Relaxed structures: Cs2LiRhCl6

In Cs2LiRhCl6, one Cl atom in 18 was replaced by S or Br. All runs used one cell of 30 atoms, in which the atoms and the lattice relaxed.

S substituting for Cl in Cs2LiRhCl6 (P-3m1), 1 in 18, spin-polarized, relaxed in HSE06:
30
Lattice="-7.2976 0.0326 -6.1279 3.6479 6.351 -6.1606 3.6873 -6.3541 -6.1402" pbc="T T T"
Rh 0.07 0.049 -15.341
Cl 0.059 -1.863 -13.961
Cl -1.593 0.994 -13.961
S 1.638 0.955 -14.041
Li 0.035 0.034 -12.264
Li 7.278 -0.024 -12.277
Cs 0.044 -4.209 -10.689
Cl 5.646 -0.98 -10.677
Cl -3.605 -4.413 -10.586
Cl -1.632 -0.915 -10.6
Cl 1.656 -0.938 -10.586
Cl 0.027 1.923 -10.576
Cs 3.689 2.098 -10.649
Cs -3.647 2.173 -10.639
Cl -1.992 5.437 -10.606
Rh 0.013 0.014 -9.203
Cl 2.035 -5.409 -7.835
Cs 3.695 -2.112 -7.822
Cs -3.668 -2.009 -7.772
Cl -0.003 -1.894 -7.827
Cl 1.665 0.942 -7.807
Cl -5.665 0.994 -7.807
Cl -1.628 0.969 -7.815
Cl 3.663 4.451 -7.846
Cs 0.07 4.187 -7.744
Li 0.011 -0.013 -6.135
Cl -1.633 -0.963 -4.462
Cl 1.653 -0.945 -4.455
Cl -0.003 1.893 -4.462
Rh 0.001 -0.001 -3.072

S substituting for Cl in Cs2LiRhCl6 (P-3m1), 1 in 18, spin-polarized, relaxed in PBEsol:
30
Lattice="-7.0935 0.0163 -6.0131 3.5583 6.1652 -6.0439 3.5734 -6.1588 -6.0282" pbc="T T T"
Rh 0.084 0.051 -15.046
S 1.655 0.961 -13.769
Cl 0.047 -1.865 -13.693
Cl -1.597 0.978 -13.698
Li 7.09 -0.019 -12.064
Li 0.065 0.052 -12.036
Cs 0.035 -4.089 -10.5
Cl 5.456 -0.964 -10.471
Cs 3.567 2.043 -10.496
Cs -3.545 2.08 -10.464
Cl -3.517 -4.242 -10.414
Cl -1.622 -0.92 -10.415
Cl 1.66 -0.934 -10.391
Cl 0.019 1.921 -10.381
Cl -1.885 5.236 -10.422
Rh 0.013 0.012 -9.029
Cl 1.927 -5.214 -7.681
Cl 0.004 -1.893 -7.673
Cl 1.655 0.949 -7.651
Cl -5.457 0.961 -7.651
Cl -1.631 0.959 -7.66
Cl 3.565 4.261 -7.69
Cs -3.545 -2.011 -7.612
Cs 3.584 -2.045 -7.641
Cs 0.039 4.1 -7.578
Li 0.006 -0.007 -6.021
Cl -1.636 -0.957 -4.385
Cl 1.646 -0.951 -4.38
Cl 0.004 1.888 -4.382
Rh 0.001 -0.006 -3.013

S substituting for Cl in Cs2LiRhCl6 (P-3m1), 1 in 18, spin-polarized, relaxed in r2SCAN:
30
Lattice="-7.2118 0.0148 -6.0609 3.6062 6.2599 -6.0766 3.6243 -6.2617 -6.0676" pbc="T T T"
Rh 0.068 0.043 -15.145
S 1.646 0.956 -13.862
Cl 0.036 -1.895 -13.779
Cl -1.628 0.984 -13.779
Li 0.032 0.031 -12.114
Li 7.177 -0.026 -12.128
Cs 0.031 -4.156 -10.637
Cs -3.61 2.115 -10.586
Cs 3.626 2.072 -10.589
Cl -3.581 -4.321 -10.489
Cl 1.666 -0.952 -10.47
Cl 5.534 -0.982 -10.543
Cl -1.653 -0.938 -10.485
Cl 0.011 1.934 -10.461
Cl -1.933 5.321 -10.496
Rh 0.004 0.006 -9.091
Cl 1.956 -5.306 -7.728
Cl -0.005 -1.919 -7.718
Cl -5.562 0.975 -7.706
Cl -1.655 0.966 -7.706
Cl 1.668 0.951 -7.701
Cl 3.613 4.337 -7.727
Cs 3.632 -2.084 -7.644
Cs -3.62 -2.029 -7.608
Cs 0.039 4.145 -7.579
Li 0.004 -0.013 -6.061
Cl -1.656 -0.97 -4.42
Cl 1.664 -0.961 -4.415
Cl -0.001 1.908 -4.42
Rh -0.001 -0.005 -3.034

S substituting for Cl in Cs2LiRhCl6 (P-3m1), 1 in 18, spin-polarized, relaxed in r2SCAN+D3(BJ):
30
Lattice="-7.1236 0.011 -5.9887 3.5593 6.178 -5.9973 3.5745 -6.1822 -5.9926" pbc="T T T"
Rh 0.062 0.04 -14.956
S 1.646 0.955 -13.683
Cl 0.028 -1.9 -13.599
Cl -1.635 0.982 -13.598
Li 0.028 0.026 -11.964
Li 7.083 -0.027 -11.975
Cs 0.026 -4.106 -10.542
Cs 3.575 2.043 -10.495
Cs -3.568 2.082 -10.493
Cl -3.541 -4.241 -10.373
Cl 5.438 -0.981 -10.412
Cl -1.659 -0.944 -10.364
Cl -1.891 5.235 -10.375
Cl 1.664 -0.958 -10.349
Cl 0.007 1.931 -10.341
Rh 0 0.002 -8.979
Cl 1.903 -5.226 -7.622
Cl -0.009 -1.924 -7.613
Cl 1.665 0.949 -7.597
Cl -5.474 0.969 -7.604
Cl -1.661 0.963 -7.604
Cl 3.563 4.252 -7.618
Cs 3.582 -2.058 -7.501
Cs -3.576 -2.015 -7.475
Cs 0.029 4.094 -7.451
Li 0.001 -0.014 -5.986
Cl -1.661 -0.971 -4.373
Cl 1.663 -0.964 -4.369
Cl -0.002 1.908 -4.372
Rh -0.004 -0.007 -2.996

Br substituting for Cl in Cs2LiRhCl6 (P-3m1), 1 in 18, relaxed in HSE06:
30
Lattice="-7.2931 0.0297 -6.1103 3.6981 6.3754 -6.202 3.7127 -6.3413 -6.1582" pbc="T T T"
Rh 0.098 0.054 -15.403
Cl 0.105 -1.838 -14.001
Cl -1.536 1.002 -14
Br 1.859 1.069 -13.982
Li 7.393 0.036 -12.363
Li 0.015 0.013 -12.275
Cs 0.093 -4.196 -10.738
Cl 5.732 -0.933 -10.673
Cs 3.723 2.142 -10.669
Cl -3.613 -4.429 -10.595
Cl -1.599 -0.92 -10.612
Cl 1.687 -0.922 -10.61
Cl 0.044 1.926 -10.61
Cs -3.615 2.163 -10.643
Cl -1.982 5.44 -10.642
Rh 0.048 0.028 -9.222
Cl 2.092 -5.382 -7.862
Cl 3.718 4.49 -7.894
Cs 3.718 -2.097 -7.827
Cs -3.628 -2.045 -7.771
Cl 0.052 -1.869 -7.84
Cl -5.632 0.996 -7.799
Cl -1.594 0.98 -7.832
Cl 1.697 0.972 -7.837
Cs 0.085 4.237 -7.831
Li 0.043 0.005 -6.153
Cl -1.614 -0.941 -4.475
Cl 1.673 -0.939 -4.468
Cl 0.029 1.907 -4.473
Rh 0.025 0.011 -3.083

Br substituting for Cl in Cs2LiRhCl6 (P-3m1), 1 in 18, relaxed in PBEsol:
30
Lattice="-7.0942 0.0292 -5.9988 3.5918 6.1983 -6.0823 3.6094 -6.1706 -6.043" pbc="T T T"
Rh 0.089 0.048 -15.112
Cl 0.095 -1.843 -13.732
Cl -1.544 0.994 -13.729
Br 1.844 1.06 -13.707
Li 7.183 0.031 -12.127
Li 0.015 0.01 -12.048
Cs 0.085 -4.085 -10.56
Cl 5.528 -0.935 -10.481
Cs -3.518 2.101 -10.464
Cs 3.617 2.081 -10.485
Cl -3.512 -4.258 -10.403
Cl -1.601 -0.923 -10.42
Cl 1.682 -0.924 -10.421
Cl 0.041 1.92 -10.421
Cl -1.887 5.268 -10.448
Rh 0.045 0.024 -9.05
Cl 1.985 -5.214 -7.709
Cs 3.613 -2.042 -7.66
Cl 0.047 -1.873 -7.688
Cl -1.595 0.976 -7.678
Cl 1.692 0.964 -7.682
Cs 0.077 4.115 -7.66
Cl 3.609 4.316 -7.733
Cs -3.533 -1.989 -7.605
Cl -5.441 0.995 -7.647
Li 0.039 0.003 -6.039
Cl -1.615 -0.942 -4.399
Cl 1.668 -0.94 -4.392
Cl 0.025 1.903 -4.398
Rh 0.022 0.01 -3.026

Br substituting for Cl in Cs2LiRhCl6 (P-3m1), 1 in 18, relaxed in r2SCAN:
30
Lattice="-7.2165 0.0179 -6.0524 3.6361 6.2831 -6.1038 3.6481 -6.2679 -6.0812" pbc="T T T"
Rh 0.055 0.028 -15.21
Cl 0.061 -1.884 -13.814
Cl -1.595 0.985 -13.808
Br 1.83 1.051 -13.796
Li 7.264 0.018 -12.188
Li -0.013 -0.007 -12.124
Cs 0.064 -4.156 -10.68
Cs -3.59 2.119 -10.594
Cs 3.657 2.105 -10.582
Cl -3.593 -4.342 -10.496
Cl 5.595 -0.956 -10.537
Cl -1.638 -0.947 -10.49
Cl 1.681 -0.947 -10.492
Cl 0.021 1.93 -10.492
Cl -1.944 5.333 -10.523
Rh 0.026 0.013 -9.107
Cl 3.648 4.375 -7.759
Cl 2.002 -5.305 -7.75
Cl 0.029 -1.903 -7.727
Cl -5.549 0.99 -7.709
Cl -1.633 0.974 -7.721
Cl 1.691 0.965 -7.725
Cs 3.647 -2.084 -7.644
Cs -3.609 -2.031 -7.606
Cs 0.058 4.161 -7.644
Li 0.026 -0.005 -6.076
Cl -1.642 -0.956 -4.43
Cl 1.68 -0.955 -4.426
Cl 0.018 1.92 -4.432
Rh 0.015 0.006 -3.045

Br substituting for Cl in Cs2LiRhCl6 (P-3m1), 1 in 18, relaxed in r2SCAN+D3(BJ):
30
Lattice="-7.1365 0.0097 -5.9867 3.5861 6.2006 -6.0177 3.5922 -6.1916 -6.005" pbc="T T T"
Rh 0.031 0.015 -15.021
Cl 0.039 -1.899 -13.634
Cl -1.619 0.974 -13.627
Br 1.807 1.038 -13.619
Li -0.027 -0.017 -11.975
Li 7.158 0.012 -12.026
Cs 0.048 -4.111 -10.587
Cs -3.557 2.081 -10.503
Cs 3.605 2.076 -10.475
Cl -3.564 -4.269 -10.384
Cl -1.651 -0.957 -10.367
Cl 1.672 -0.956 -10.371
Cl 5.489 -0.961 -10.406
Cl 0.01 1.924 -10.372
Cl -1.909 5.243 -10.402
Rh 0.016 0.005 -8.995
Cl 1.941 -5.228 -7.643
Cl 0.02 -1.91 -7.621
Cl -5.472 0.982 -7.616
Cl -1.645 0.968 -7.617
Cl 1.682 0.958 -7.621
Cl 3.593 4.289 -7.642
Cs 3.589 -2.061 -7.504
Cs -3.58 -2.017 -7.474
Cs 0.044 4.101 -7.501
Li 0.017 -0.009 -6
Cl -1.651 -0.959 -4.382
Cl 1.675 -0.958 -4.381
Cl 0.012 1.919 -4.386
Rh 0.01 0.004 -3.007
